Relaxed structures: I4/mmm TiH2(101) on I-42d ZnGeP2(101)

8 cells of TiH2(101) on 2 of ZnGeP2(101), with [1-3-1] along [010]; the film is strained by +1.0% and −3.9% in the plane and +1.4% along its normal. The learned potential PET-MAD placed the film on the substrate, for up to three pairs of terminations. DFT then relaxed up to 6 Å on each side of the interface, with the rest of the substrate held and the rest of the film rigid, and the same atoms of each slab alone.

The interface (20 Ge, 64 H, 40 P, 32 Ti and 20 Zn atoms), relaxed in r2SCAN+rVV10:
176
Lattice="5.4322 0 0 0 11.9834 0 0 0 48" pbc="T T F"
P 2.007 6.754 7.046
Zn 2.531 9.034 7.773
P 1.406 11.154 7.822
Zn 4.591 2.889 7.932
P 3.673 5.382 7.963
Ge 2.895 1.027 8.461
Ge 0.174 6.795 8.624
P 1.255 2.698 9.173
P 4.349 8.726 9.167
Ge 0.152 10.628 9.743
Ge 2.549 4.549 9.882
P 4.056 0.311 10.404
P 1.301 6.333 10.58
Zn 2.799 8.162 10.974
Zn 5.399 2.097 11.055
P 4.012 3.922 11.614
P 1.373 9.944 11.635
Zn 2.731 11.73 12.245
Zn 5.36 5.715 12.312
P 1.358 1.569 12.875
P 4.074 7.561 12.875
Ge 2.716 3.365 13.46
Ge 0 9.356 13.46
P 1.381 5.17 14.066
P 4.097 11.162 14.066
Ge 0 0.984 14.671
Ge 2.716 6.976 14.671
P 4.074 2.78 15.256
P 1.358 8.772 15.256
Zn 0 4.596 15.881
Zn 2.716 10.588 15.881
P 1.335 0.41 16.487
P 4.051 6.402 16.487
Zn 2.716 2.216 17.092
Zn 0 8.207 17.092
P 1.358 4.032 17.718
P 4.074 10.024 17.718
Ge 2.716 5.827 18.302
Ge 0 11.819 18.302
P 4.097 1.641 18.908
P 1.381 7.633 18.908
Ge 0 3.447 19.513
Ge 2.716 9.439 19.513
P 4.074 5.242 20.098
P 1.358 11.234 20.098
Zn 2.716 1.067 20.723
Zn 0 7.058 20.723
P 1.335 2.873 21.329
P 4.051 8.864 21.329
Zn 2.716 4.678 21.934
Zn 0 10.67 21.934
P 4.074 0.503 22.559
P 1.358 6.494 22.559
Ge 0 2.298 23.144
Ge 2.716 8.29 23.144
P 4.097 4.104 23.75
P 1.381 10.095 23.75
Ge 0 5.909 24.355
Ge 2.716 11.901 24.355
P 1.358 1.713 24.94
P 4.074 7.705 24.94
Zn 2.675 3.561 25.524
Zn 0.01 9.511 25.584
P 1.318 5.354 26.199
P 4.02 11.283 26.195
Zn 5.4 1.091 26.714
Zn 2.747 7.16 26.785
P 4.079 2.955 27.293
P 1.346 8.902 27.416
Ge 5.338 4.785 27.98
Ge 2.731 10.626 28.047
P 1.345 0.521 28.527
P 4.168 6.661 28.626
Ge 2.586 2.443 28.962
Ge 0.347 8.22 29.45
P 1.289 4.211 29.73
P 4.21 9.975 29.812
Zn 5.196 0.077 30.15
Zn 2.514 6.178 30.146
P 3.588 1.826 30.907
H 0.329 6.282 31.632
H 3.165 7.832 31.633
H 3.287 4.819 31.714
H 0.445 9.406 31.795
H 0.502 0.294 31.869
H 3.068 10.924 31.925
H 0.433 3.252 31.962
Ti 1.326 7.792 32.206
Ti 1.382 4.813 32.269
Ti 4.012 9.367 32.338
Ti 4.069 6.377 32.473
Ti 1.511 1.823 32.589
Ti 4.087 0.337 32.72
Ti 4.13 3.366 32.66
Ti 1.356 10.764 32.67
H 2.295 3.427 33.123
H 5.08 4.896 33.136
H 2.261 6.334 33.087
H 5.025 7.869 33.054
H 2.288 9.231 33.101
H 5.153 1.83 33.249
H 4.991 10.771 33.224
H 2.279 0.262 33.251
H 3.208 1.851 33.556
H 1.404 7.793 34.312
H 1.41 4.837 34.361
H 4.134 6.329 34.363
H 4.122 9.289 34.382
H 1.425 1.843 34.482
H 4.166 3.358 34.527
H 1.408 10.774 34.513
H 4.152 0.303 34.58
Ti 2.349 6.322 35.043
Ti 5.085 7.809 35.034
Ti 2.354 3.377 35.131
Ti 5.103 4.859 35.095
Ti 2.36 9.248 35.076
Ti 2.343 0.315 35.19
Ti 5.103 1.831 35.175
Ti 5.05 10.745 35.152
H 0.569 0.296 35.804
H 3.3 1.842 35.808
H 0.589 3.353 35.786
H 3.314 4.857 35.78
H 0.599 6.341 35.763
H 3.316 7.786 35.764
H 0.593 9.27 35.78
H 3.273 10.767 35.793
H 2.419 0.32 37.051
H 5.135 1.818 37.051
H 2.419 3.316 37.051
H 5.135 4.814 37.051
H 2.419 6.312 37.051
H 5.135 7.81 37.051
H 2.419 9.308 37.051
H 5.135 10.806 37.051
Ti 0.645 0.328 37.703
Ti 3.361 1.826 37.703
Ti 0.645 3.324 37.703
Ti 3.361 4.822 37.703
Ti 0.645 6.32 37.703
Ti 3.361 7.818 37.703
Ti 0.645 9.316 37.703
Ti 3.361 10.814 37.703
H 4.303 0.331 38.388
H 1.587 1.828 38.388
H 4.303 3.326 38.388
H 1.587 4.824 38.388
H 4.303 6.322 38.388
H 1.587 7.82 38.388
H 4.303 9.318 38.388
H 1.587 10.816 38.388
H 0.695 0.353 39.616
H 3.411 1.851 39.616
H 0.695 3.349 39.616
H 3.411 4.847 39.616
H 0.695 6.344 39.616
H 3.411 7.842 39.616
H 0.695 9.34 39.616
H 3.411 10.838 39.616
Ti 4.353 0.356 40.234
Ti 1.637 1.854 40.234
Ti 4.353 3.352 40.234
Ti 1.637 4.85 40.234
Ti 4.353 6.348 40.234
Ti 1.637 7.846 40.234
Ti 4.353 9.344 40.234
Ti 1.637 10.841 40.234
H 2.56 0.354 41.03
H 5.276 1.852 41.03
H 2.56 3.35 41.03
H 5.276 4.848 41.03
H 2.56 6.346 41.03
H 5.276 7.843 41.03
H 2.56 9.341 41.03
H 5.276 10.839 41.03

The strained slab of I4/mmm TiH2(101) alone (64 H and 32 Ti atoms), relaxed in r2SCAN+rVV10:
96
Lattice="5.4322 0 0 0 11.9834 0 0 0 22.4" pbc="T T F"
H 0.371 0.275 6.434
H 3.087 1.773 6.433
H 0.372 3.271 6.433
H 3.088 4.769 6.433
H 0.371 6.266 6.433
H 3.087 7.764 6.434
H 0.37 9.262 6.434
H 3.086 10.76 6.435
Ti 4.01 0.275 7.297
Ti 1.295 1.773 7.296
Ti 4.011 3.271 7.296
Ti 1.295 4.769 7.295
Ti 4.011 6.266 7.296
Ti 1.294 7.764 7.297
Ti 4.01 9.262 7.297
Ti 1.293 10.76 7.297
H 2.24 0.277 7.93
H 4.956 1.775 7.929
H 2.241 3.272 7.929
H 4.957 4.77 7.929
H 2.24 6.268 7.929
H 4.956 7.766 7.929
H 2.239 9.264 7.93
H 4.955 10.762 7.93
H 4.085 0.285 9.183
H 1.369 1.783 9.183
H 4.085 3.281 9.182
H 1.369 4.779 9.182
H 4.085 6.276 9.183
H 1.369 7.774 9.183
H 4.084 9.272 9.184
H 1.368 10.77 9.184
Ti 2.316 0.287 9.895
Ti 5.032 1.785 9.894
Ti 2.317 3.283 9.894
Ti 5.033 4.78 9.894
Ti 2.316 6.278 9.894
Ti 5.032 7.776 9.895
Ti 2.316 9.274 9.895
Ti 5.032 10.772 9.895
H 0.548 0.29 10.563
H 3.264 1.788 10.563
H 0.548 3.286 10.563
H 3.264 4.784 10.563
H 0.548 6.282 10.563
H 3.264 7.779 10.563
H 0.547 9.277 10.563
H 3.264 10.776 10.563
H 2.411 0.302 11.828
H 5.127 1.8 11.828
H 2.411 3.298 11.828
H 5.127 4.796 11.828
H 2.411 6.294 11.828
H 5.127 7.792 11.828
H 2.411 9.29 11.828
H 5.127 10.788 11.828
Ti 0.637 0.31 12.481
Ti 3.353 1.808 12.481
Ti 0.637 3.306 12.481
Ti 3.353 4.804 12.481
Ti 0.637 6.302 12.481
Ti 3.353 7.8 12.481
Ti 0.637 9.298 12.481
Ti 3.353 10.796 12.481
H 4.295 0.313 13.165
H 1.579 1.811 13.165
H 4.295 3.308 13.165
H 1.579 4.806 13.165
H 4.295 6.304 13.165
H 1.579 7.802 13.165
H 4.295 9.3 13.165
H 1.579 10.798 13.165
H 0.687 0.335 14.393
H 3.403 1.833 14.393
H 0.687 3.331 14.393
H 3.403 4.829 14.393
H 0.687 6.327 14.393
H 3.403 7.825 14.393
H 0.687 9.322 14.393
H 3.403 10.82 14.393
Ti 4.345 0.338 15.012
Ti 1.629 1.836 15.012
Ti 4.345 3.334 15.012
Ti 1.629 4.832 15.012
Ti 4.345 6.33 15.012
Ti 1.629 7.828 15.012
Ti 4.345 9.326 15.012
Ti 1.629 10.824 15.012
H 2.552 0.336 15.807
H 5.268 1.834 15.807
H 2.552 3.332 15.807
H 5.268 4.83 15.807
H 2.552 6.328 15.807
H 5.268 7.826 15.807
H 2.552 9.324 15.807
H 5.268 10.822 15.807

The interface (20 Ge, 64 H, 40 P, 32 Ti and 20 Zn atoms), relaxed in r2SCAN+rVV10:
176
Lattice="5.4322 0 0 0 11.9834 0 0 0 48" pbc="T T F"
P 1.011 7.605 6.844
Zn 2.644 6.194 7.291
Zn 2.305 9.184 8.001
P 4.215 4.929 8.246
P 1.198 11.241 8.174
Ge 0.012 6.86 8.813
P 1.332 2.78 9.249
Ge 2.424 0.824 9.294
P 4.071 8.677 9.45
Ge 2.743 4.485 10.035
Ge 5.394 10.492 10.023
P 1.361 6.287 10.65
P 4.113 0.335 10.717
Zn 0.044 2.201 11.214
Zn 2.695 8.111 11.274
P 4.055 3.945 11.88
P 1.313 9.929 11.861
Zn 0.005 5.746 12.467
Zn 2.692 11.718 12.514
P 1.358 1.569 13.102
P 4.074 7.561 13.102
Ge 2.716 3.365 13.687
Ge 0 9.356 13.687
P 1.381 5.17 14.292
P 4.097 11.162 14.292
Ge 0 0.984 14.897
Ge 2.716 6.976 14.897
P 4.074 2.78 15.482
P 1.358 8.772 15.482
Zn 0 4.596 16.108
Zn 2.716 10.588 16.108
P 1.335 0.41 16.713
P 4.051 6.402 16.713
Zn 2.716 2.216 17.318
Zn 0 8.207 17.318
P 1.358 4.032 17.944
P 4.074 10.024 17.944
Ge 2.716 5.827 18.529
Ge 0 11.819 18.529
P 4.097 1.641 19.134
P 1.381 7.633 19.134
Ge 0 3.447 19.739
Ge 2.716 9.439 19.739
P 4.074 5.242 20.324
P 1.358 11.234 20.324
Zn 2.716 1.067 20.95
Zn 0 7.058 20.95
P 1.335 2.873 21.555
P 4.051 8.864 21.555
Zn 2.716 4.678 22.16
Zn 0 10.67 22.16
P 4.074 0.503 22.786
P 1.358 6.494 22.786
Ge 0 2.298 23.371
Ge 2.716 8.29 23.371
P 4.097 4.104 23.976
P 1.381 10.095 23.976
Ge 0 5.909 24.581
Ge 2.716 11.901 24.581
P 1.358 1.713 25.166
P 4.074 7.705 25.166
Zn 2.654 3.589 25.738
Zn 0.045 9.481 25.83
P 1.329 5.412 26.412
P 4.025 11.255 26.402
Zn 5.332 1.11 26.876
Zn 2.814 7.153 27.162
P 4.122 3.031 27.47
P 1.333 8.901 27.733
Ge 5.347 4.925 28.206
Ge 2.734 10.648 28.267
P 1.333 0.526 28.617
Ge 2.537 2.458 29.02
P 4.059 6.591 29.166
P 1.611 4.466 29.782
Ge 0.275 8.241 29.773
P 4.153 10.1 30.122
Zn 0.037 0.077 30.45
Zn 0.047 3.122 30.671
P 3.715 1.743 30.82
H 2.046 6.189 31.819
H 4.758 4.621 31.897
H 4.708 7.654 31.867
H 2.023 9.202 31.881
H 2.117 0.08 32.061
H 2.174 3.144 32.187
H 4.862 10.6 32.349
Ti 1.176 4.651 32.534
Ti 3.815 6.184 32.528
Ti 1.073 7.688 32.465
Ti 3.791 9.138 32.562
Ti 3.934 0.116 32.702
H 4.918 1.635 32.716
Ti 1.261 1.616 32.825
Ti 3.961 3.178 32.843
Ti 1.166 10.626 32.806
H 0.192 6.162 33.206
H 2.855 7.653 33.241
H 2.933 4.695 33.317
H 0.171 9.114 33.31
H 0.327 3.199 33.444
H 2.958 10.634 33.37
H 0.281 0.133 33.479
H 3.015 1.634 33.492
H 3.813 6.198 34.502
H 1.091 7.663 34.505
H 1.144 4.716 34.564
H 3.837 9.162 34.557
H 3.881 0.162 34.659
H 1.15 1.686 34.701
H 3.872 3.197 34.722
H 1.129 10.628 34.669
Ti 0.161 6.196 35.216
Ti 2.861 7.68 35.213
Ti 0.218 0.161 35.35
Ti 0.241 3.235 35.324
Ti 2.899 4.729 35.274
Ti 0.16 9.123 35.27
Ti 2.922 10.636 35.308
Ti 2.956 1.67 35.35
H 1.933 6.205 35.94
H 4.636 7.66 35.943
H 1.995 0.171 35.983
H 4.731 1.701 35.973
H 2.006 3.206 35.971
H 4.679 4.718 35.959
H 1.945 9.158 35.961
H 4.693 10.644 35.965
H 0.14 0.21 37.232
H 2.856 1.708 37.232
H 0.14 3.206 37.232
H 2.856 4.704 37.232
H 0.14 6.202 37.232
H 2.856 7.699 37.232
H 0.14 9.197 37.232
H 2.856 10.695 37.232
Ti 1.915 0.218 37.885
Ti 4.631 1.716 37.885
Ti 1.915 3.214 37.885
Ti 4.631 4.712 37.885
Ti 1.915 6.209 37.885
Ti 4.631 7.707 37.885
Ti 1.915 9.205 37.885
Ti 4.631 10.703 37.885
H 3.688 0.22 38.569
H 0.972 1.718 38.569
H 3.688 3.216 38.569
H 0.972 4.714 38.569
H 3.688 6.212 38.569
H 0.972 7.71 38.569
H 3.688 9.207 38.569
H 0.972 10.706 38.569
H 1.864 0.242 39.797
H 4.58 1.74 39.797
H 1.864 3.238 39.797
H 4.58 4.736 39.797
H 1.864 6.234 39.797
H 4.58 7.732 39.797
H 1.864 9.23 39.797
H 4.58 10.728 39.797
Ti 3.638 0.245 40.416
Ti 0.922 1.743 40.416
Ti 3.638 3.241 40.416
Ti 0.922 4.739 40.416
Ti 3.638 6.237 40.416
Ti 0.922 7.735 40.416
Ti 3.638 9.233 40.416
Ti 0.922 10.731 40.416
H 0 0.243 41.211
H 2.716 1.741 41.211
H 0 3.239 41.211
H 2.716 4.737 41.211
H 0 6.235 41.211
H 2.716 7.733 41.211
H 0 9.231 41.211
H 2.716 10.729 41.211
